Relaxed surfaces of ZnTiO3 (R-3)

Miller indices refer to the conventional cell with roughly a = 5.1 Å, c = 14.1 Å. A slab's termination, or an adsorbate's site, needn't be the most stable one. Unless it was free, the lattice is the bulk crystal's, which may come from another functional.

A (0001) slab with OH added as an adsorbate (HO13Ti4Zn4, net moment 1 μB), relaxed in r2SCAN with the first 11 atoms held:
22
Lattice="5.0712 0 0 -2.5356 4.3918 0 0 0 23.194" pbc="T T F"
Zn 0 0 6.704
O 3.219 0.047 6.937
O 0.967 1.581 6.937
O 3.421 2.764 6.937
Ti 0 2.928 7.753
Ti 2.536 1.464 8.25
O -0.858 1.6 9.115
O 1.579 2.849 9.115
O -0.721 4.335 9.115
Zn 0 0 10.022
Zn 0 2.928 10.672
O 3.499 0.094 11.548
O 0.869 1.315 11.55
O 3.238 2.986 11.551
Ti 2.537 1.46 12.444
Ti 2.532 4.379 12.904
O 1.665 0.127 13.704
O 4.15 1.408 13.7
O 1.808 2.883 13.705
Zn -0.006 2.911 14.393
O 0.23 3.503 16.161
H -0.42 4.19 16.367
